Relaxed structures: P6/mmm CoSn(10-10) on P-3m1 Ge2As2Te5(0001)

4 cells of CoSn(10-10) on 6 of Ge2As2Te5(0001), with [0001] along [11-20]; the film is strained by +2.1% and −1.5% in the plane and −0.1% along its normal. The learned potential PET-MAD placed the film on the substrate, for up to three pairs of terminations. DFT then relaxed up to 6 Å on each side of the interface, with the rest of the substrate held and the rest of the film rigid, and the same atoms of each slab alone.

The interface (24 As, 36 Co, 24 Ge, 36 Sn and 60 Te atoms), relaxed in r2SCAN+rVV10:
180
Lattice="4.111 0 0 0 21.3615 0 0 0 60.48" pbc="T T F"
Te 2.057 1.187 7.781
Te 0.001 4.747 7.781
Te 2.057 8.308 7.781
Te 0.001 11.868 7.781
Te 2.057 15.428 7.781
Te 0.001 18.988 7.781
As 0.001 0.002 9.346
As 2.056 3.562 9.346
As 0.001 7.122 9.346
As 2.056 10.682 9.346
As 0.001 14.242 9.346
As 2.056 17.803 9.346
Te 0.004 2.375 11.171
Te 2.06 5.935 11.171
Te 0.004 9.495 11.171
Te 2.06 13.055 11.171
Te 0.004 16.616 11.171
Te 2.06 20.176 11.171
Ge 2.056 1.187 12.869
Ge 0 4.747 12.869
Ge 2.056 8.307 12.869
Ge 0 11.867 12.869
Ge 2.056 15.428 12.869
Ge 0 18.988 12.869
Te 0 0 14.643
Te 2.056 3.56 14.643
Te 0 7.12 14.643
Te 2.056 10.681 14.643
Te 0 14.241 14.643
Te 2.056 17.801 14.643
Ge 0 2.373 16.416
Ge 2.056 5.934 16.416
Ge 0 9.494 16.416
Ge 2.056 13.054 16.416
Ge 0 16.614 16.416
Ge 2.056 20.175 16.416
Te 2.056 1.187 18.118
Te 0 4.747 18.118
Te 2.056 8.307 18.118
Te 0 11.867 18.118
Te 2.056 15.428 18.118
Te 0 18.988 18.118
As 0 0 19.984
As 2.056 3.56 19.984
As 0 7.12 19.984
As 2.056 10.681 19.984
As 0 14.241 19.984
As 2.056 17.801 19.984
Te 0 2.373 21.518
Te 2.056 5.934 21.518
Te 0 9.494 21.518
Te 2.056 13.054 21.518
Te 0 16.614 21.518
Te 2.056 20.175 21.518
Te 2.056 1.187 24.653
Te 0 4.747 24.653
Te 2.056 8.307 24.653
Te 0 11.867 24.653
Te 2.056 15.428 24.653
Te 0 18.988 24.653
As 0 0 26.187
As 2.056 3.56 26.187
As 0 7.12 26.187
As 2.056 10.681 26.187
As 0 14.241 26.187
As 2.056 17.801 26.187
Te 0 2.373 28.053
Te 2.056 5.934 28.053
Te 0 9.494 28.053
Te 2.056 13.054 28.053
Te 0 16.614 28.053
Te 2.056 20.175 28.053
Ge 2.056 1.187 29.755
Ge 0 4.747 29.755
Ge 2.056 8.307 29.755
Ge 0 11.867 29.755
Ge 2.056 15.428 29.755
Ge 0 18.988 29.755
Te 0 0 31.528
Te 2.056 3.56 31.528
Te 0 7.12 31.528
Te 2.056 10.681 31.528
Te 0 14.241 31.528
Te 2.056 17.801 31.528
Ge 0 2.373 33.302
Ge 2.056 5.934 33.302
Ge 0 9.494 33.302
Ge 2.056 13.054 33.302
Ge 0 16.614 33.302
Ge 2.056 20.175 33.302
Te 2.028 1.164 34.948
Te 0.026 11.845 34.947
Te 2.12 8.283 35.035
Te 4.045 18.963 35.036
Te 0.028 4.734 35.066
Te 2.026 15.415 35.066
As 0.022 0.011 36.773
As 3.93 7.161 36.799
As 2.026 10.692 36.773
As 2.234 17.841 36.799
As 2.361 3.549 36.907
As 3.802 14.229 36.906
Te 2.146 5.897 38.396
Te 4.018 16.578 38.397
Te 0.086 2.198 38.498
Te 1.965 12.879 38.497
Te 4.096 9.832 38.591
Te 2.064 20.512 38.589
Co 3.028 0.852 40.403
Co 3.133 11.537 40.402
Co 2.883 5.919 40.696
Co 3.277 16.601 40.696
Sn 2.786 8.478 40.82
Sn 3.376 19.162 40.82
Sn 2.823 3.404 40.886
Sn 3.339 14.086 40.886
Sn 1.002 0.643 41.9
Sn 1.048 11.323 41.899
Sn 0.9 5.963 42.138
Sn 1.149 16.645 42.139
Co 3.063 10.017 42.812
Co 3.097 20.698 42.813
Co 3.057 1.904 42.909
Co 3.104 12.585 42.908
Co 3.016 7.256 43.024
Co 3.144 17.938 43.024
Co 3.008 4.681 43.05
Co 3.153 15.362 43.05
Sn 0.979 3.243 43.648
Sn 0.983 8.698 43.611
Sn 1.07 13.924 43.648
Sn 1.066 19.379 43.612
Co 3.055 8.697 45.131
Co 3.105 19.378 45.131
Sn 3.076 0.629 45.156
Co 3.055 3.263 45.161
Sn 3.046 5.979 45.231
Sn 3.084 11.309 45.156
Co 3.105 13.944 45.161
Sn 3.114 16.66 45.231
Sn 1.024 3.311 46.667
Sn 1.024 8.651 46.667
Sn 1.024 13.992 46.667
Sn 1.024 19.332 46.667
Co 3.081 1.977 47.413
Co 3.079 4.646 47.409
Co 3.081 7.317 47.413
Co 3.079 9.986 47.409
Co 3.081 12.658 47.413
Co 3.079 15.327 47.409
Co 3.081 17.998 47.413
Co 3.079 20.667 47.409
Sn 1.024 0.641 48.192
Sn 1.024 5.982 48.192
Sn 1.024 11.322 48.192
Sn 1.024 16.662 48.192
Sn 3.086 3.313 49.606
Sn 3.086 8.653 49.606
Sn 3.086 13.993 49.606
Sn 3.086 19.334 49.606
Co 3.079 0.643 49.7
Co 3.079 5.984 49.7
Co 3.079 11.324 49.7
Co 3.079 16.664 49.7
Sn 1.023 0.64 51.327
Sn 1.023 5.981 51.327
Sn 1.023 11.321 51.327
Sn 1.023 16.661 51.327
Co 3.078 2.063 51.784
Co 3.078 4.558 51.785
Co 3.078 7.403 51.784
Co 3.078 9.899 51.785
Co 3.078 12.744 51.784
Co 3.078 15.239 51.785
Co 3.078 18.084 51.784
Co 3.078 20.579 51.785
Sn 1.022 3.31 52.707
Sn 1.022 8.651 52.707
Sn 1.022 13.991 52.707
Sn 1.022 19.331 52.707

The strained slab of P6/mmm CoSn(10-10) alone (36 Co and 36 Sn atoms), relaxed in r2SCAN+rVV10:
72
Lattice="4.111 0 0 0 21.3615 0 0 0 25.6" pbc="T T F"
Co 3.078 0.641 6.794
Sn 3.081 3.312 6.825
Co 3.078 5.982 6.794
Sn 3.081 8.652 6.825
Co 3.078 11.322 6.794
Sn 3.081 13.992 6.825
Co 3.078 16.663 6.794
Sn 3.081 19.333 6.825
Sn 1.023 0.64 8.136
Sn 1.023 5.981 8.136
Sn 1.023 11.321 8.136
Sn 1.023 16.661 8.136
Co 3.079 1.944 9.034
Co 3.079 4.678 9.035
Co 3.079 7.284 9.034
Co 3.079 10.018 9.035
Co 3.079 12.624 9.034
Co 3.079 15.359 9.035
Co 3.079 17.965 9.034
Co 3.079 20.699 9.035
Sn 1.023 3.311 9.715
Sn 1.023 8.651 9.715
Sn 1.023 13.991 9.715
Sn 1.023 19.332 9.715
Co 3.079 3.31 11.246
Co 3.079 8.651 11.246
Co 3.079 13.991 11.246
Co 3.079 19.331 11.246
Sn 3.078 0.641 11.275
Sn 3.078 5.981 11.275
Sn 3.078 11.322 11.275
Sn 3.078 16.662 11.275
Sn 1.023 3.31 12.762
Sn 1.023 8.65 12.762
Sn 1.023 13.99 12.762
Sn 1.023 19.331 12.762
Co 3.08 1.976 13.508
Co 3.078 4.645 13.504
Co 3.08 7.316 13.508
Co 3.078 9.985 13.504
Co 3.08 12.656 13.508
Co 3.078 15.326 13.504
Co 3.08 17.997 13.508
Co 3.078 20.666 13.504
Sn 1.022 0.64 14.286
Sn 1.022 5.98 14.286
Sn 1.022 11.321 14.286
Sn 1.022 16.661 14.286
Sn 3.085 3.311 15.7
Sn 3.085 8.652 15.7
Sn 3.085 13.992 15.7
Sn 3.085 19.332 15.7
Co 3.078 0.642 15.795
Co 3.078 5.982 15.795
Co 3.078 11.323 15.795
Co 3.078 16.663 15.795
Sn 1.022 0.639 17.422
Sn 1.022 5.979 17.422
Sn 1.022 11.32 17.422
Sn 1.022 16.66 17.422
Co 3.076 2.062 17.879
Co 3.077 4.557 17.879
Co 3.076 7.402 17.879
Co 3.077 9.898 17.879
Co 3.076 12.742 17.879
Co 3.077 15.238 17.879
Co 3.076 18.083 17.879
Co 3.077 20.578 17.879
Sn 1.021 3.309 18.801
Sn 1.021 8.649 18.801
Sn 1.021 13.99 18.801
Sn 1.021 19.33 18.801

The interface (24 As, 36 Co, 24 Ge, 36 Sn and 60 Te atoms), relaxed in r2SCAN+rVV10:
180
Lattice="4.111 0 0 0 21.3615 0 0 0 60.48" pbc="T T F"
Te 2.057 1.187 7.818
Te 0.001 4.747 7.818
Te 2.057 8.308 7.818
Te 0.001 11.868 7.818
Te 2.057 15.428 7.818
Te 0.001 18.988 7.818
As 0.001 0.002 9.383
As 2.056 3.562 9.383
As 0.001 7.122 9.383
As 2.056 10.682 9.383
As 0.001 14.242 9.383
As 2.056 17.803 9.383
Te 0.004 2.375 11.208
Te 2.06 5.935 11.208
Te 0.004 9.495 11.208
Te 2.06 13.055 11.208
Te 0.004 16.616 11.208
Te 2.06 20.176 11.208
Ge 2.056 1.187 12.906
Ge 0 4.747 12.906
Ge 2.056 8.307 12.906
Ge 0 11.867 12.906
Ge 2.056 15.428 12.906
Ge 0 18.988 12.906
Te 0 0 14.68
Te 2.056 3.56 14.68
Te 0 7.12 14.68
Te 2.056 10.681 14.68
Te 0 14.241 14.68
Te 2.056 17.801 14.68
Ge 0 2.373 16.453
Ge 2.056 5.934 16.453
Ge 0 9.494 16.453
Ge 2.056 13.054 16.453
Ge 0 16.614 16.453
Ge 2.056 20.175 16.453
Te 2.056 1.187 18.155
Te 0 4.747 18.155
Te 2.056 8.307 18.155
Te 0 11.867 18.155
Te 2.056 15.428 18.155
Te 0 18.988 18.155
As 0 0 20.021
As 2.056 3.56 20.021
As 0 7.12 20.021
As 2.056 10.681 20.021
As 0 14.241 20.021
As 2.056 17.801 20.021
Te 0 2.373 21.555
Te 2.056 5.934 21.555
Te 0 9.494 21.555
Te 2.056 13.054 21.555
Te 0 16.614 21.555
Te 2.056 20.175 21.555
Te 2.056 1.187 24.69
Te 0 4.747 24.69
Te 2.056 8.307 24.69
Te 0 11.867 24.69
Te 2.056 15.428 24.69
Te 0 18.988 24.69
As 0 0 26.224
As 2.056 3.56 26.224
As 0 7.12 26.224
As 2.056 10.681 26.224
As 0 14.241 26.224
As 2.056 17.801 26.224
Te 0 2.373 28.09
Te 2.056 5.934 28.09
Te 0 9.494 28.09
Te 2.056 13.054 28.09
Te 0 16.614 28.09
Te 2.056 20.175 28.09
Ge 2.056 1.187 29.792
Ge 0 4.747 29.792
Ge 2.056 8.307 29.792
Ge 0 11.867 29.792
Ge 2.056 15.428 29.792
Ge 0 18.988 29.792
Te 0 0 31.565
Te 2.056 3.56 31.565
Te 0 7.12 31.565
Te 2.056 10.681 31.565
Te 0 14.241 31.565
Te 2.056 17.801 31.565
Ge 0 2.373 33.339
Ge 2.056 5.934 33.339
Ge 0 9.494 33.339
Ge 2.056 13.054 33.339
Ge 0 16.614 33.339
Ge 2.056 20.175 33.339
Te 1.967 1.19 34.984
Te 2.095 8.284 34.987
Te 0.089 11.871 34.985
Te 4.072 18.965 34.989
Te 3.954 4.654 35.211
Te 2.212 15.335 35.213
As 1.944 10.637 36.513
As 0.11 21.321 36.513
As 2.248 3.823 37.198
As 3.914 14.504 37.201
As 0.952 6.929 37.496
As 1.116 17.618 37.493
Te 0.177 9.399 38.107
Te 1.881 20.085 38.109
Te 3.675 2.137 38.746
Te 2.495 12.814 38.749
Te 3.014 6.235 39.343
Te 3.161 16.915 39.34
Sn 1.061 3.67 40.793
Sn 0.999 14.35 40.792
Sn 1.034 9.008 40.872
Sn 1.026 19.688 40.874
Co 3.104 2.304 41.372
Co 3.076 7.63 41.429
Co 3.067 12.985 41.373
Co 3.095 18.31 41.43
Co 3.113 5.002 41.483
Co 3.057 15.683 41.481
Co 3.075 10.235 41.686
Co 3.097 20.915 41.687
Sn 1.05 0.997 42.161
Sn 1.01 11.678 42.162
Sn 1.03 6.337 42.277
Sn 1.03 17.017 42.277
Co 3.102 1.104 43.699
Sn 3.103 3.674 43.742
Co 3.083 6.336 43.736
Co 3.069 11.785 43.699
Sn 3.068 14.355 43.742
Co 3.088 17.016 43.736
Sn 3.079 8.996 43.812
Sn 3.091 19.676 43.813
Sn 1.036 1.024 45.214
Sn 1.024 11.705 45.214
Sn 1.03 6.356 45.275
Sn 1.03 17.037 45.275
Co 3.084 2.355 45.988
Co 3.086 5.026 45.992
Co 3.084 7.695 45.988
Co 3.086 10.366 45.992
Co 3.084 13.036 45.988
Co 3.086 15.707 45.992
Co 3.084 18.376 45.988
Co 3.086 21.047 45.992
Sn 1.03 3.69 46.734
Sn 1.03 9.03 46.734
Sn 1.03 14.37 46.734
Sn 1.03 19.711 46.734
Sn 3.09 1.022 48.227
Co 3.085 3.693 48.241
Sn 3.09 6.362 48.227
Co 3.085 9.033 48.241
Sn 3.09 11.702 48.227
Co 3.085 14.373 48.241
Sn 3.09 17.043 48.227
Co 3.085 19.714 48.241
Sn 1.028 3.692 49.775
Sn 1.028 9.032 49.775
Sn 1.028 14.373 49.775
Sn 1.028 19.713 49.775
Co 3.084 2.325 50.468
Co 3.083 5.058 50.467
Co 3.084 7.665 50.468
Co 3.083 10.399 50.467
Co 3.084 13.006 50.468
Co 3.083 15.739 50.467
Co 3.084 18.346 50.468
Co 3.083 21.079 50.467
Sn 1.027 1.021 51.363
Sn 1.027 6.361 51.363
Sn 1.027 11.701 51.363
Sn 1.027 17.042 51.363
Co 3.082 1.024 52.697
Sn 3.087 3.694 52.69
Co 3.082 6.364 52.697
Sn 3.087 9.034 52.69
Co 3.082 11.704 52.697
Sn 3.087 14.375 52.69
Co 3.082 17.045 52.697
Sn 3.087 19.715 52.69

The strained slab of P6/mmm CoSn(10-10) alone (36 Co and 36 Sn atoms), relaxed in r2SCAN+rVV10:
72
Lattice="4.111 0 0 0 21.3615 0 0 0 25.6" pbc="T T F"
Sn 1.03 3.64 6.898
Sn 1.03 8.98 6.898
Sn 1.03 14.321 6.898
Sn 1.03 19.661 6.898
Co 3.085 2.405 7.748
Co 3.085 4.875 7.748
Co 3.085 7.745 7.748
Co 3.085 10.216 7.748
Co 3.085 13.085 7.748
Co 3.085 15.556 7.748
Co 3.085 18.426 7.748
Co 3.085 20.896 7.748
Sn 1.03 0.97 8.189
Sn 1.03 6.31 8.189
Sn 1.03 11.65 8.189
Sn 1.03 16.991 8.189
Co 3.086 0.97 9.791
Co 3.086 6.311 9.791
Co 3.086 11.651 9.791
Co 3.086 16.991 9.791
Sn 3.085 3.641 9.936
Sn 3.085 8.982 9.936
Sn 3.085 14.322 9.936
Sn 3.085 19.662 9.936
Sn 1.03 0.97 11.319
Sn 1.03 6.31 11.319
Sn 1.03 11.65 11.319
Sn 1.03 16.991 11.319
Co 3.084 2.305 12.093
Co 3.087 4.976 12.097
Co 3.084 7.646 12.093
Co 3.087 10.316 12.097
Co 3.084 12.986 12.093
Co 3.087 15.657 12.097
Co 3.084 18.326 12.093
Co 3.087 20.997 12.097
Sn 1.03 3.64 12.839
Sn 1.03 8.98 12.839
Sn 1.03 14.321 12.839
Sn 1.03 19.661 12.839
Sn 3.09 0.972 14.332
Co 3.085 3.643 14.347
Sn 3.09 6.312 14.332
Co 3.085 8.983 14.347
Sn 3.09 11.653 14.332
Co 3.085 14.323 14.347
Sn 3.09 16.993 14.332
Co 3.085 19.664 14.347
Sn 1.029 3.642 15.881
Sn 1.029 8.982 15.881
Sn 1.029 14.323 15.881
Sn 1.029 19.663 15.881
Co 3.085 2.275 16.573
Co 3.084 5.009 16.572
Co 3.085 7.615 16.573
Co 3.084 10.349 16.572
Co 3.085 12.956 16.573
Co 3.084 15.689 16.572
Co 3.085 18.296 16.573
Co 3.084 21.03 16.572
Sn 1.027 0.971 17.468
Sn 1.027 6.311 17.468
Sn 1.027 11.651 17.468
Sn 1.027 16.992 17.468
Co 3.082 0.974 18.802
Sn 3.087 3.644 18.795
Co 3.082 6.314 18.802
Sn 3.087 8.985 18.795
Co 3.082 11.655 18.802
Sn 3.087 14.325 18.795
Co 3.082 16.995 18.802
Sn 3.087 19.665 18.795
